Relaxed crystal structures

Ti36F (P-3m1), no spin, relaxed in r2SCAN:
{"group": "P-3m1", "cell": {"a": 8.83, "c": 9.313}, "sites": [["F", "1a", 0, 0, 0], ["Ti", "6i", 0.1151, 0.8849, 0.1339], ["Ti", "6i", 0.4436, 0.5564, 0.1274], ["Ti", "6i", 0.7768, 0.2232, 0.1264], ["Ti", "6i", 0.1121, 0.8879, 0.6273], ["Ti", "6i", 0.4448, 0.5552, 0.6264], ["Ti", "6i", 0.7766, 0.2234, 0.6229]]}

Ti36N (P-3m1), no spin, relaxed in r2SCAN:
{"group": "P-3m1", "cell": {"a": 8.819, "c": 9.312}, "sites": [["N", "1a", 0, 0, 0], ["Ti", "6i", 0.1099, 0.8901, 0.128], ["Ti", "6i", 0.4444, 0.5556, 0.1257], ["Ti", "6i", 0.7768, 0.2232, 0.1289], ["Ti", "6i", 0.112, 0.888, 0.6251], ["Ti", "6i", 0.4447, 0.5553, 0.6245], ["Ti", "6i", 0.7774, 0.2226, 0.6264]]}

Ti36O (P-3m1), no spin, relaxed in r2SCAN:
{"group": "P-3m1", "cell": {"a": 8.817, "c": 9.3}, "sites": [["O", "1a", 0, 0, 0], ["Ti", "6i", 0.1109, 0.8891, 0.1291], ["Ti", "6i", 0.4442, 0.5558, 0.1261], ["Ti", "6i", 0.777, 0.223, 0.128], ["Ti", "6i", 0.112, 0.888, 0.626], ["Ti", "6i", 0.4446, 0.5554, 0.6249], ["Ti", "6i", 0.7773, 0.2227, 0.6258]]}

Ti36Be (P-3m1), no spin, relaxed in r2SCAN:
{"group": "P-3m1", "cell": {"a": 8.837, "c": 9.396}, "sites": [["Be", "1a", 0, 0, 0], ["Ti", "6i", 0.1213, 0.8787, 0.1461], ["Ti", "6i", 0.4423, 0.5577, 0.129], ["Ti", "6i", 0.779, 0.221, 0.1196], ["Ti", "6i", 0.1122, 0.8878, 0.6274], ["Ti", "6i", 0.4456, 0.5544, 0.6313], ["Ti", "6i", 0.7749, 0.2251, 0.615]]}
